Relaxed point defects in Al3SbTe3 (Pmn21)

Each is one defect in a periodic cell, named by the atoms that it adds and removes. Nearby atoms may have rearranged, and its site needn't be the most stable one. Unless it was free, the lattice is the bulk crystal's, which may come from another functional.

One Te vacancy (Al24Sb8Te23, charge +2), relaxed in r2SCAN+rVV10:
55
Lattice="8.4423 7.3197 -6.9828 8.4423 -7.3197 -6.9828 -8.4423 7.3197 -6.9828" pbc="T T T"
Te 8.44 6.116 -18.44
Al 10.634 4.864 -17.555
Al 6.261 4.939 -17.447
Te 4.221 1.202 -15.033
Te 12.663 1.224 -14.984
Te 4.22 8.487 -15.031
Te 10.383 4.885 -14.873
Sb 8.38 0.892 -14.755
Te 2.005 4.932 -14.793
Te 6.439 4.934 -14.792
Te 2.037 12.221 -14.818
Al 10.428 2.35 -14.017
Al 2.065 2.405 -13.998
Al 6.377 2.406 -13.999
Al 2.081 9.685 -14.019
Al 4.222 6.063 -13.875
Te 8.449 -1.203 -11.457
Te -0.022 6.12 -11.525
Te 8.467 6.122 -11.524
Te -2.191 9.757 -11.401
Te -2.213 2.383 -11.346
Te 2.258 2.369 -11.314
Te 6.183 2.369 -11.315
Te 10.655 2.382 -11.347
Sb 4.223 6.399 -11.273
Te 2.223 9.658 -11.345
Sb 4.223 -0.938 -11.224
Sb 12.665 -0.917 -11.221
Al 6.254 -2.456 -10.575
Al 2.173 4.91 -10.612
Al 6.273 4.91 -10.611
Al 10.628 -2.382 -10.464
Al -2.157 4.9 -10.508
Al 10.602 4.899 -10.508
Al 0.01 1.292 -10.437
Al 8.431 1.293 -10.438
Al -0.003 8.557 -10.384
Te 6.505 -2.439 -7.894
Te 2.051 5.083 -7.939
Te 6.394 5.086 -7.937
Sb 8.505 -6.428 -7.773
Sb 0.006 0.919 -7.812
Sb 8.433 0.919 -7.813
Te -2.035 4.901 -7.835
Al 6.457 -4.972 -7.035
Al -2.084 2.366 -7.036
Al 1.363 2.871 -6.853
Al 7.071 2.868 -6.856
Al -4.22 6.089 -6.871
Al 4.224 -2.017 -6.761
Al 4.222 6.124 -6.835
Sb 4.222 -0.992 -4.394
Te -2.224 2.337 -4.361
Te 2.191 2.437 -4.418
Al 0.003 1.238 -3.401

One Te vacancy (Al24Sb8Te23, charge -2), loosely relaxed in r2SCAN+rVV10:
55
Lattice="8.4423 7.3197 -6.9828 8.4423 -7.3197 -6.9828 -8.4423 7.3197 -6.9828" pbc="T T T"
Te 8.388 6.119 -18.38
Al 6.23 4.83 -17.461
Al 10.599 4.917 -17.492
Te 4.233 1.228 -15.026
Te 12.536 0.965 -14.863
Te 4.324 8.478 -14.934
Te 1.979 4.937 -14.768
Te 6.434 4.915 -14.79
Te 10.424 4.958 -14.821
Te 1.988 12.237 -14.827
Sb 8.469 0.94 -14.737
Al 1.982 2.385 -14.117
Al 6.409 2.388 -13.973
Al 10.513 2.41 -14.003
Al 2.126 9.711 -14
Al 4.213 6.008 -13.808
Te 8.47 -1.25 -11.457
Te 2.203 2.227 -11.53
Te 8.429 6.125 -11.486
Te -2.238 2.373 -11.355
Te 0.11 6.003 -11.368
Te -2.144 9.643 -11.355
Sb 4.227 -0.972 -11.277
Te 6.247 2.382 -11.305
Te 10.651 2.382 -11.317
Te 2.237 9.705 -11.313
Sb 12.656 -1.023 -11.23
Sb 4.148 6.23 -11.204
Al -2.169 4.905 -10.572
Al 6.263 -2.455 -10.537
Al 6.273 4.915 -10.457
Al 10.605 4.916 -10.534
Al 10.648 -2.523 -10.437
Al 8.452 1.213 -10.382
Al 0.01 1.308 -10.385
Al 0.046 8.497 -10.381
Al 2.239 4.589 -10.25
Te 4.236 1.414 -8.021
Te 6.286 -2.432 -7.853
Te -2.064 4.963 -7.879
Sb 8.359 -6.352 -7.85
Sb 8.508 0.935 -7.758
Sb 0.403 1.529 -7.781
Al 2.282 3.584 -7.832
Te 6.35 4.962 -7.778
Al 6.25 -4.999 -7.059
Al 6.467 2.429 -7.061
Al 4.144 -1.078 -6.952
Al -1.936 2.45 -7.026
Al -4.253 6.102 -6.917
Al 3.841 5.514 -6.769
Te -2.238 2.343 -4.367
Te 2.184 2.414 -4.443
Sb 4.213 -0.944 -4.312
Al 0.058 1.326 -3.46

One Te vacancy (Al24Sb8Te23, charge +1, atomic moments summing to 0.3 μB), loosely relaxed in r2SCAN+rVV10:
55
Lattice="8.4423 7.3197 -6.9828 8.4423 -7.3197 -6.9828 -8.4423 7.3197 -6.9828" pbc="T T T"
Te 8.433 6.123 -18.448
Al 6.261 4.934 -17.454
Al 10.626 4.876 -17.53
Te 4.221 1.198 -15.039
Te 12.665 1.229 -14.989
Te 4.221 8.486 -15.02
Te 10.38 4.959 -14.883
Te 2.006 4.928 -14.796
Te 6.439 4.929 -14.797
Te 2.044 12.201 -14.824
Sb 8.404 0.92 -14.738
Al 2.067 2.398 -13.998
Al 6.377 2.399 -14
Al 10.456 2.437 -14.046
Al 2.065 9.668 -14.019
Al 4.222 6.053 -13.882
Te 8.453 -1.197 -11.465
Te -0.041 6.116 -11.507
Te 8.483 6.116 -11.506
Te -2.214 2.397 -11.373
Te 10.657 2.398 -11.375
Te -2.184 9.758 -11.422
Te 2.257 2.376 -11.312
Te 6.186 2.377 -11.313
Sb 4.221 6.396 -11.279
Te 2.203 9.668 -11.344
Sb 4.222 -0.949 -11.234
Sb 12.664 -0.923 -11.226
Al 2.163 4.918 -10.609
Al 6.28 4.918 -10.609
Al 6.26 -2.444 -10.547
Al 10.625 -2.387 -10.47
Al -2.216 4.918 -10.512
Al 10.66 4.918 -10.513
Al -0.003 1.305 -10.442
Al 8.445 1.305 -10.445
Al -0.015 8.552 -10.37
Te 6.507 -2.361 -7.9
Te 2.058 5.101 -7.944
Te 6.388 5.099 -7.944
Sb 8.481 -6.4 -7.754
Sb 0.029 0.907 -7.815
Sb 8.414 0.907 -7.819
Te -2.042 4.881 -7.841
Al 6.43 -4.883 -7.061
Al -2.065 2.348 -7.035
Al -4.22 6.076 -6.873
Al 1.254 2.935 -6.83
Al 7.181 2.929 -6.832
Al 4.223 6.14 -6.845
Al 4.222 -2.586 -6.582
Sb 4.222 -0.968 -4.486
Te -2.203 2.349 -4.36
Te 2.184 2.438 -4.44
Al 0.015 1.233 -3.385

One Te vacancy (Al24Sb8Te23, charge -1, atomic moments summing to 0.4 μB), relaxed in r2SCAN+rVV10:
55
Lattice="8.4423 7.3197 -6.9828 8.4423 -7.3197 -6.9828 -8.4423 7.3197 -6.9828" pbc="T T T"
Te 8.387 6.104 -18.412
Al 6.22 4.841 -17.475
Al 10.6 4.913 -17.496
Te 4.234 1.232 -15.001
Te 4.297 8.456 -14.931
Te 1.977 4.942 -14.782
Te 6.432 4.938 -14.801
Te 10.422 4.941 -14.823
Te 1.993 12.234 -14.833
Sb 8.468 0.939 -14.736
Al 2.02 2.411 -14.057
Al 6.421 2.406 -13.983
Al 10.514 2.4 -13.999
Al 2.107 9.71 -14.006
Al 4.199 5.996 -13.785
Te 8.443 -1.227 -11.459
Te 8.452 6.144 -11.511
Te 2.194 2.28 -11.435
Te -2.254 2.367 -11.37
Sb 4.221 -0.963 -11.273
Sb 12.651 -1.015 -11.319
Te 6.244 2.405 -11.315
Te 10.648 2.376 -11.316
Te 0.129 5.99 -11.316
Te -2.162 9.644 -11.342
Te 2.232 9.705 -11.322
Sb 4.141 6.239 -11.155
Al -2.18 4.901 -10.561
Al 6.246 -2.454 -10.532
Al 10.629 -2.442 -10.455
Al 6.3 4.931 -10.478
Al 10.613 4.912 -10.537
Al 8.436 1.232 -10.375
Al -0.022 1.277 -10.423
Al 0.041 8.516 -10.375
Al 2.223 4.636 -10.132
Te 4.243 1.384 -8.016
Sb 8.428 -6.333 -7.889
Te 6.302 -2.442 -7.852
Te -2.05 4.944 -7.871
Te 4.112 8.307 -7.936
Sb 8.494 0.921 -7.754
Sb 0.324 1.407 -7.819
Te 6.387 4.956 -7.801
Al 2.27 3.342 -7.518
Al 6.295 -5.009 -7.071
Al -1.972 2.426 -7.034
Al 6.469 2.424 -7.043
Al 4.15 -1.124 -6.94
Al 3.912 5.606 -6.903
Al -4.244 6.09 -6.912
Te 2.177 2.528 -4.599
Te -2.239 2.339 -4.37
Sb 4.212 -0.931 -4.304
Al 0.075 1.35 -3.519

One Sb vacancy (Al24Sb7Te24, charge -3), relaxed in r2SCAN+rVV10:
55
Lattice="8.4423 7.3197 -6.9828 8.4423 -7.3197 -6.9828 -8.4423 7.3197 -6.9828" pbc="T T T"
Te 8.444 6.282 -18.261
Al 6.295 4.945 -17.523
Al 10.594 4.944 -17.522
Te 4.242 1.212 -14.979
Te 12.644 1.211 -14.979
Te 4.264 8.513 -14.962
Te 2.006 4.93 -14.852
Sb 8.444 0.99 -14.773
Te 6.411 4.985 -14.834
Te 10.479 4.987 -14.834
Te 2.047 12.258 -14.83
Al 2.046 2.427 -13.964
Al 6.394 2.451 -14.024
Al 10.493 2.452 -14.025
Al 2.12 9.713 -14.038
Al 4.172 6.115 -13.909
Te 8.445 -1.19 -11.478
Te 0.002 6.13 -11.496
Te 8.444 6.192 -11.48
Sb 4.239 -0.979 -11.315
Sb 12.647 -0.979 -11.314
Te -2.138 2.395 -11.34
Te 2.142 2.394 -11.341
Te 6.234 2.414 -11.347
Te 10.655 2.415 -11.348
Sb 4.21 6.375 -11.29
Te -2.198 9.739 -11.343
Te 2.202 9.739 -11.343
Al 6.262 -2.471 -10.541
Al 10.626 -2.475 -10.542
Al -2.189 4.872 -10.53
Al 2.191 4.871 -10.529
Al 6.27 4.944 -10.533
Al 10.619 4.945 -10.532
Al 8.445 1.274 -10.408
Al 0.002 8.574 -10.418
Al 0.003 1.378 -9.647
Te 4.19 1.192 -7.984
Te 6.444 -2.388 -7.868
Te -1.977 4.824 -7.892
Te 1.98 4.818 -7.891
Sb 8.443 -6.345 -7.772
Sb 8.447 1.038 -7.796
Te 6.397 4.937 -7.848
Al -1.398 2.115 -7.279
Al 1.403 2.107 -7.281
Al 6.331 2.393 -7.056
Al 6.399 -4.892 -6.98
Al 4.277 -1.204 -6.927
Al -4.125 6.015 -6.947
Al 4.126 6.014 -6.947
Te -2.188 2.396 -4.424
Te 2.192 2.392 -4.424
Sb 4.234 -0.943 -4.308
Al 0.001 1.384 -3.378

One Sb vacancy (Al24Sb7Te24, charge -1), loosely relaxed in r2SCAN+rVV10:
55
Lattice="8.4423 7.3197 -6.9828 8.4423 -7.3197 -6.9828 -8.4423 7.3197 -6.9828" pbc="T T T"
Te 8.365 6.26 -18.279
Al 6.236 4.888 -17.467
Al 10.593 4.963 -17.516
Te 12.63 1.229 -15.028
Te 4.323 8.5 -14.963
Te 4.195 1.156 -14.888
Te 2.084 12.207 -14.855
Sb 8.409 0.979 -14.774
Te 2.016 4.875 -14.754
Te 6.412 4.959 -14.799
Te 10.424 4.978 -14.838
Al 2.122 9.657 -14.071
Al 6.368 2.434 -13.992
Al 10.457 2.432 -14.028
Al 1.98 2.35 -13.88
Al 4.193 6.119 -13.878
Te 8.442 -1.219 -11.492
Te 0.071 6.138 -11.523
Te 8.499 6.147 -11.475
Te 10.577 2.349 -11.354
Te -2.413 2.495 -11.45
Te 2.201 9.769 -11.365
Sb 4.281 -1.024 -11.329
Te 6.159 2.418 -11.316
Te -2.205 9.698 -11.333
Sb 12.664 -0.945 -11.247
Te 1.917 2.329 -11.175
Sb 4.212 6.346 -11.249
Al 6.285 -2.581 -10.661
Al -2.146 4.971 -10.597
Al 2.195 4.864 -10.47
Al 6.3 4.946 -10.508
Al 10.662 4.875 -10.545
Al 10.61 -2.389 -10.449
Al 8.358 1.243 -10.397
Al 0.023 8.587 -10.413
Al -0.439 1.365 -10.051
Te 6.401 -2.376 -7.972
Te -1.845 4.827 -7.978
Te 3.993 1.269 -7.946
Sb 8.377 -6.375 -7.761
Sb 8.384 0.973 -7.783
Te 6.478 4.935 -7.821
Te 2.074 4.988 -7.807
Al -0.866 2.276 -7.501
Al 6.355 -4.858 -7.085
Al 4.21 -1.217 -6.954
Al 6.283 2.406 -7.045
Al -4.093 5.911 -6.948
Al 4.271 6.097 -6.888
Al 1.722 2.495 -6.832
Te -1.975 2.296 -4.763
Sb 4.214 -0.917 -4.33
Te 2.309 2.414 -4.227
Al 0.037 1.307 -3.38

One Sb vacancy (Al24Sb7Te24, charge -2, atomic moments summing to 0.4 μB), relaxed in r2SCAN+rVV10:
55
Lattice="8.4423 7.3197 -6.9828 8.4423 -7.3197 -6.9828 -8.4423 7.3197 -6.9828" pbc="T T T"
Te 8.445 6.271 -18.302
Al 6.296 4.939 -17.526
Al 10.594 4.939 -17.526
Te 4.237 1.197 -14.974
Te 12.652 1.199 -14.978
Te 4.388 8.542 -14.941
Sb 8.443 0.974 -14.788
Te 2.029 4.927 -14.844
Te 6.435 4.966 -14.839
Te 10.453 4.965 -14.839
Te 2.045 12.236 -14.838
Al 2.145 9.694 -14.055
Al 2.048 2.416 -13.967
Al 6.401 2.434 -14.028
Al 10.487 2.432 -14.028
Al 4.217 6.112 -13.915
Te 8.445 -1.21 -11.49
Te 0.003 6.127 -11.519
Te 8.445 6.18 -11.481
Te 10.658 2.396 -11.35
Te -2.2 9.734 -11.358
Te 2.204 9.734 -11.358
Sb 4.242 -0.979 -11.309
Sb 12.648 -0.977 -11.307
Te -2.163 2.391 -11.339
Te 2.156 2.388 -11.331
Te 6.229 2.396 -11.35
Sb 4.217 6.369 -11.294
Al -2.181 4.881 -10.552
Al 6.266 -2.465 -10.538
Al 10.624 -2.462 -10.535
Al 2.185 4.88 -10.548
Al 6.268 4.927 -10.538
Al 10.622 4.927 -10.538
Al 8.444 1.26 -10.417
Al 0.002 8.574 -10.431
Al -0.01 1.394 -9.798
Te 4.054 1.222 -7.957
Te 6.419 -2.388 -7.864
Te -1.957 4.862 -7.905
Te 1.969 4.868 -7.901
Te 6.405 4.917 -7.855
Sb 8.443 -6.359 -7.751
Sb 8.442 0.996 -7.803
Al -1.344 2.277 -7.143
Al 1.357 2.288 -7.123
Al 6.298 2.375 -7.072
Al 6.398 -4.9 -6.99
Al 4.229 -1.209 -6.932
Al -4.143 6.002 -6.936
Al 4.154 6.008 -6.935
Te -2.18 2.381 -4.42
Te 2.192 2.381 -4.406
Sb 4.23 -0.948 -4.311
Al 0.003 1.344 -3.358

One Al vacancy (Al23Sb8Te24, charge -3), relaxed in r2SCAN+rVV10:
55
Lattice="8.4423 7.3197 -6.9828 8.4423 -7.3197 -6.9828 -8.4423 7.3197 -6.9828" pbc="T T T"
Te 8.46 6.148 -18.428
Al 6.301 4.895 -17.481
Al 10.638 4.924 -17.519
Te 12.645 1.259 -14.965
Te 4.194 8.514 -14.955
Te 4.144 1.245 -14.921
Sb 8.423 0.978 -14.763
Te 2.061 4.731 -14.837
Te 6.44 4.916 -14.818
Te 10.476 4.936 -14.84
Te 2.105 12.283 -14.818
Al 6.297 2.351 -14.066
Al 10.466 2.416 -14.009
Al 2.034 9.76 -14.022
Al 4.124 5.973 -13.948
Te 8.471 -1.202 -11.471
Te 2.094 2.399 -11.51
Te 0.053 6.101 -11.468
Te 8.484 6.114 -11.506
Sb 4.252 -0.957 -11.29
Sb 12.703 -0.989 -11.292
Te -2.245 2.391 -11.342
Te 6.222 2.389 -11.339
Te 10.631 2.393 -11.33
Sb 4.223 6.307 -11.309
Te -2.236 9.7 -11.349
Te 2.169 9.715 -11.343
Al 6.282 -2.406 -10.506
Al 2.23 4.757 -10.524
Al -2.141 4.898 -10.536
Al 6.303 4.912 -10.537
Al 10.639 4.919 -10.504
Al 10.657 -2.398 -10.409
Al 8.414 1.257 -10.392
Al 0.045 1.362 -10.382
Al -0.035 8.553 -10.397
Te 4.151 1.205 -8.002
Te -1.958 4.909 -7.861
Te 6.516 4.948 -7.855
Te 6.448 -2.366 -7.835
Sb -0.031 0.98 -7.776
Sb 8.433 0.963 -7.775
Te 2.104 4.949 -7.847
Sb 8.432 -6.393 -7.749
Al 6.466 -4.936 -7.057
Al 6.354 2.419 -7.061
Al -2.079 2.416 -7.019
Al 1.998 2.441 -6.98
Al -4.114 6.19 -6.952
Al 4.235 -1.243 -6.905
Al 4.306 6.099 -6.925
Te -2.261 2.402 -4.359
Sb 4.245 -0.948 -4.286
Te 2.106 2.406 -4.338
Al -0.104 1.23 -3.296

One Al vacancy (Al23Sb8Te24, charge -1), relaxed in r2SCAN+rVV10:
55
Lattice="8.4423 7.3197 -6.9828 8.4423 -7.3197 -6.9828 -8.4423 7.3197 -6.9828" pbc="T T T"
Te 8.382 6.175 -18.47
Al 6.232 4.905 -17.502
Al 10.566 4.936 -17.535
Te 12.902 1.182 -14.955
Te 1.628 4.625 -14.933
Te 4.128 8.337 -14.933
Sb 8.598 0.967 -14.762
Te 6.292 4.868 -14.826
Te 10.37 4.905 -14.842
Te 2.043 12.286 -14.801
Al 6.461 2.31 -14.05
Al 10.662 2.403 -14.039
Al 2.051 9.741 -14.015
Al 3.971 5.745 -13.885
Te 8.361 -1.19 -11.542
Te 2.182 2.401 -11.364
Te 6.255 2.399 -11.362
Te -0.025 6.107 -11.449
Sb 4.173 -0.928 -11.304
Te -2.218 2.376 -11.326
Te 10.667 2.417 -11.339
Te 8.409 6.229 -11.307
Sb 4.117 6.292 -11.31
Te -2.188 9.699 -11.346
Te 2.218 9.723 -11.341
Sb 12.613 -0.959 -11.238
Al 10.524 -2.43 -10.566
Al 6.186 -2.402 -10.544
Al 2.122 4.795 -10.462
Al -2.21 4.894 -10.51
Al 6.208 4.904 -10.518
Al 10.599 4.927 -10.486
Al 0.062 1.339 -10.354
Al 8.447 1.26 -10.426
Al 0.021 8.569 -10.383
Te -4.029 8.432 -8.068
Te 4.218 1.234 -8.026
Te 6.292 -2.309 -7.868
Sb 0.032 0.878 -7.765
Sb 8.481 0.931 -7.806
Te -2.04 4.73 -7.846
Te 6.455 4.912 -7.844
Te 2.007 4.997 -7.798
Sb 9.101 -5.524 -7.721
Al 2.022 2.453 -7.092
Al 6.593 -4.792 -6.982
Al -2.091 2.219 -7.016
Al 6.416 2.368 -7.026
Al 4.095 -1.217 -6.906
Al 4.256 6.042 -6.865
Al -4.128 6.107 -6.94
Te 2.279 2.412 -4.447
Sb 4.19 -0.947 -4.293
Te -2.204 2.369 -4.331
Al 0.075 1.432 -3.36

One Al vacancy (Al23Sb8Te24, charge -2, atomic moments summing to 0.4 μB), relaxed in r2SCAN+rVV10:
55
Lattice="8.4423 7.3197 -6.9828 8.4423 -7.3197 -6.9828 -8.4423 7.3197 -6.9828" pbc="T T T"
Te 8.417 6.158 -18.469
Al 6.266 4.919 -17.472
Al 10.596 4.927 -17.533
Te 4.268 1.174 -14.988
Te 12.717 1.203 -14.978
Te 4.189 8.466 -14.959
Sb 8.509 0.987 -14.76
Te 1.943 4.695 -14.848
Te 6.4 4.904 -14.806
Te 10.435 4.946 -14.845
Te 2.056 12.283 -14.809
Al 6.367 2.332 -14.061
Al 10.546 2.435 -14.019
Al 2.056 9.749 -14.023
Al 4.06 5.905 -13.95
Te 8.428 -1.213 -11.498
Te 0.003 6.097 -11.46
Te 2.164 2.38 -11.405
Te 6.248 2.392 -11.353
Te 8.425 6.133 -11.432
Sb 4.215 -0.964 -11.298
Sb 12.652 -0.975 -11.274
Te -2.216 2.379 -11.329
Te 10.643 2.405 -11.335
Sb 4.159 6.31 -11.326
Te -2.2 9.725 -11.346
Te 2.191 9.716 -11.343
Al 6.243 -2.414 -10.519
Al 2.172 4.773 -10.505
Al -2.188 4.898 -10.522
Al 6.221 4.905 -10.535
Al 10.611 4.92 -10.495
Al 10.607 -2.405 -10.427
Al 8.43 1.245 -10.404
Al 0.068 1.337 -10.363
Al -0.006 8.555 -10.389
Te 4.232 1.241 -8
Te -1.988 4.847 -7.855
Te 6.468 4.988 -7.856
Te 6.395 -2.38 -7.844
Sb -0.004 0.92 -7.762
Sb 8.451 0.965 -7.783
Te 2.013 4.962 -7.824
Sb 8.747 -6.029 -7.722
Al 6.467 -4.917 -7.021
Al -2.068 2.344 -7.023
Al 2.016 2.434 -7.043
Al 6.422 2.448 -7.031
Al 4.2 -1.233 -6.916
Al -4.128 6.146 -6.949
Al 4.231 6.059 -6.896
Te -2.234 2.379 -4.351
Te 2.171 2.415 -4.39
Sb 4.206 -0.953 -4.299
Al -0.021 1.291 -3.359

One interstitial Te atom (Al24Sb8Te25, charge -2), loosely relaxed in r2SCAN+rVV10:
57
Lattice="8.4423 7.3197 -6.9828 8.4423 -7.3197 -6.9828 -8.4423 7.3197 -6.9828" pbc="T T T"
Te 8.479 6.252 -18.502
Te 5.739 9.368 -18.299
Al 10.694 5.075 -17.549
Al 6.223 5.203 -17.53
Te 4.303 1.176 -15.059
Te 12.637 1.183 -15.066
Te 10.527 5.003 -14.868
Te 4.209 8.536 -14.934
Te 2.093 12.295 -14.851
Sb 8.474 1.062 -14.801
Te 2.049 4.821 -14.796
Te 6.442 5.003 -14.847
Al 6.414 2.461 -14.037
Al 10.528 2.476 -14.046
Al 2.042 9.793 -14.001
Al 2.155 2.287 -13.866
Al 4.211 6.051 -13.898
Te 0.141 3.811 -11.551
Te -0.408 6.915 -11.649
Te 8.418 6.088 -11.499
Te 8.476 -1.253 -11.443
Te 6.288 2.417 -11.369
Te 10.647 2.411 -11.376
Sb 4.47 -1.065 -11.33
Sb 12.475 -0.895 -11.308
Te 2.816 1.808 -11.331
Sb 4.105 6.306 -11.282
Te 2.206 9.886 -11.331
Te -2.355 10.051 -11.313
Al -2.075 4.898 -10.661
Al 2.502 4.358 -10.59
Al 10.614 4.911 -10.556
Al 6.371 -2.594 -10.485
Al 10.619 -2.538 -10.497
Al -0.036 1.434 -10.526
Al 6.226 4.933 -10.536
Al 8.473 1.301 -10.429
Al -0.11 9.028 -10.354
Te 4.298 1.204 -7.953
Te 2.063 4.848 -7.965
Sb 0.021 0.956 -7.912
Te -1.902 4.916 -7.945
Te 6.433 4.968 -7.866
Te 6.478 -2.501 -7.817
Sb 8.465 0.994 -7.81
Sb 8.457 -6.337 -7.743
Al -1.986 2.414 -7.089
Al 2.05 2.369 -7.056
Al 6.441 2.466 -6.97
Al -4.073 6.047 -6.969
Al 6.325 -5.02 -6.879
Al 4.314 -1.27 -6.906
Al 4.184 6.064 -6.938
Te -2.188 2.254 -4.406
Te 2.172 2.284 -4.379
Sb 4.248 -1.003 -4.305
Al -0.009 1.184 -3.38

One interstitial Te atom (Al24Sb8Te25, charge -1, atomic moments summing to 0.5 μB), relaxed in r2SCAN+rVV10:
57
Lattice="8.4423 7.3197 -6.9828 8.4423 -7.3197 -6.9828 -8.4423 7.3197 -6.9828" pbc="T T T"
Te 8.442 6.265 -18.48
Te 5.791 9.49 -18.299
Al 10.62 5.031 -17.542
Al 6.228 5.156 -17.512
Te 4.288 1.195 -15.065
Te 12.658 1.18 -15.059
Te 10.51 4.985 -14.866
Te 4.236 8.533 -14.923
Te 2.073 12.296 -14.854
Sb 8.478 0.988 -14.819
Te 2.051 4.865 -14.791
Te 6.465 4.986 -14.843
Al 6.43 2.439 -14.072
Al 10.519 2.451 -14.083
Al 2.071 9.8 -14.011
Al 2.138 2.325 -13.882
Al 4.239 6.046 -13.891
Te -0.539 6.833 -11.884
Te 8.468 -1.253 -11.472
Te 0.318 3.929 -11.465
Te 8.415 6.13 -11.509
Sb 4.382 -1.087 -11.358
Te 6.275 2.439 -11.398
Te 10.619 2.403 -11.406
Sb 12.515 -0.884 -11.285
Te 2.733 1.749 -11.32
Sb 4.141 6.32 -11.271
Te 2.171 9.834 -11.34
Te -2.331 10.003 -11.317
Al -2.173 4.819 -10.66
Al 10.567 4.901 -10.56
Al 6.355 -2.542 -10.49
Al 10.626 -2.497 -10.487
Al 8.449 1.286 -10.471
Al -0.055 1.471 -10.474
Al 2.687 4.316 -10.491
Al 6.261 4.956 -10.526
Al -0.118 8.862 -10.395
Te -1.911 4.92 -7.955
Sb 0.025 0.962 -7.872
Sb 8.483 1.051 -7.855
Te 4.301 1.189 -7.931
Te 2.115 4.833 -7.931
Te 6.462 4.973 -7.858
Te 6.467 -2.473 -7.834
Sb 8.459 -6.339 -7.725
Al -1.978 2.428 -7.056
Al 2.066 2.359 -7.008
Al 6.443 2.47 -6.978
Al -4.096 6.056 -7.01
Al 6.338 -4.982 -6.92
Al 4.291 -1.277 -6.88
Al 4.226 6.068 -6.91
Te -2.199 2.296 -4.379
Sb 4.188 -0.999 -4.279
Te 2.193 2.316 -4.339
Al -0.006 1.222 -3.363

One interstitial Sb atom (Al24Sb9Te24, charge +1), loosely relaxed in r2SCAN+rVV10:
57
Lattice="8.4423 7.3197 -6.9828 8.4423 -7.3197 -6.9828 -8.4423 7.3197 -6.9828" pbc="T T T"
Al 10.724 4.558 -17.485
Al 6.058 4.682 -17.434
Te 4.168 1.237 -14.958
Te 12.632 1.231 -14.973
Te 4.287 8.569 -15
Te 10.449 4.927 -14.861
Te 2.044 5.117 -14.855
Te 2.051 12.152 -14.912
Sb 8.424 0.97 -14.78
Te 6.446 4.912 -14.824
Al 6.382 2.399 -13.994
Al 10.445 2.427 -13.999
Al 2.087 9.664 -13.975
Al 2.177 2.674 -13.943
Al 4.289 6.142 -13.879
Sb 0.985 0.035 -12.466
Te -0.082 12.268 -11.75
Te 8.436 -1.173 -11.495
Te 8.45 6.048 -11.483
Te -0.024 6.141 -11.496
Te 10.698 2.316 -11.352
Sb 12.707 -0.931 -11.258
Te 6.253 2.312 -11.329
Te -2.258 2.509 -11.279
Te 2.457 2.79 -11.295
Sb 4.385 6.491 -11.264
Te 2.371 9.364 -11.321
Te -2.337 9.477 -11.319
Sb 4.121 -1.023 -11.241
Al 10.657 4.823 -10.576
Al 6.281 -2.373 -10.498
Al 10.615 -2.354 -10.543
Al 0.134 1.671 -10.533
Al 6.248 4.83 -10.532
Al -2.223 5.024 -10.478
Al 8.476 1.259 -10.374
Al 2.233 5.233 -10.448
Al -0.006 8.569 -10.407
Sb 0.024 0.999 -7.966
Te 4.217 1.267 -8.032
Te 6.394 4.965 -7.873
Sb 8.398 -5.945 -7.756
Te 6.428 -2.292 -7.823
Sb 8.426 0.985 -7.763
Te -2.026 5.016 -7.813
Te 1.974 5.015 -7.797
Al 2.036 2.449 -7.071
Al -1.984 2.47 -7.064
Al 6.388 2.444 -6.997
Al 6.195 -4.744 -6.931
Al 4.185 -1.18 -6.926
Al -4.291 6.079 -6.886
Al 4.209 6.085 -6.888
Te -2.132 2.426 -4.362
Te 2.215 2.425 -4.373
Sb 4.144 -0.906 -4.303
Al 0.047 1.175 -3.489

One interstitial Sb atom (Al24Sb9Te24, charge +3), relaxed in r2SCAN+rVV10:
57
Lattice="8.4423 7.3197 -6.9828 8.4423 -7.3197 -6.9828 -8.4423 7.3197 -6.9828" pbc="T T T"
Te 8.442 6.043 -17.75
Al 6.024 4.813 -17.629
Al 10.859 4.812 -17.63
Te 4.217 1.212 -15.018
Te 12.669 1.211 -15.018
Te 5.701 4.743 -14.955
Te 11.183 4.742 -14.957
Te 4.19 8.582 -15.035
Te 1.987 12.323 -14.87
Sb 8.442 1.112 -14.825
Te 1.813 4.983 -14.835
Sb 8.442 5.895 -14.609
Al 1.998 9.808 -14.101
Al 2.052 2.463 -14.045
Al 6.337 2.357 -13.943
Al 10.549 2.355 -13.944
Al 3.875 6.247 -13.781
Te 8.442 -1.16 -11.563
Te 0.001 6.138 -11.484
Te 8.442 6.18 -11.471
Te -2.261 2.421 -11.367
Te 2.262 2.42 -11.368
Te -2.23 9.665 -11.442
Te 2.229 9.664 -11.444
Sb 4.263 -0.851 -11.343
Sb 12.62 -0.851 -11.342
Te 6.222 2.402 -11.309
Te 10.662 2.401 -11.31
Sb 4.179 6.446 -11.197
Al 10.683 4.918 -10.552
Al 6.291 -2.32 -10.513
Al 10.592 -2.319 -10.512
Al 0.001 1.432 -10.524
Al -2.156 4.934 -10.497
Al 2.157 4.932 -10.496
Al 6.203 4.918 -10.55
Al 0 8.625 -10.456
Al 8.442 1.258 -10.411
Te 4.251 1.263 -8.053
Te 6.628 -2.336 -7.853
Sb -0.001 1.451 -7.853
Te 6.456 5.004 -7.884
Sb 8.442 0.963 -7.807
Te -1.967 4.957 -7.825
Te 1.967 4.958 -7.825
Sb 8.442 -6.345 -7.744
Al 6.391 -4.856 -7.061
Al 6.443 2.489 -7.117
Al -4.213 6.081 -6.961
Al 4.213 6.081 -6.96
Al -2.241 2.508 -6.885
Al 2.24 2.509 -6.885
Al 4.566 -1.072 -6.8
Te -2.259 2.437 -4.251
Te 2.259 2.437 -4.251
Sb 4.263 -0.873 -4.216
Al 0 1.378 -3.361
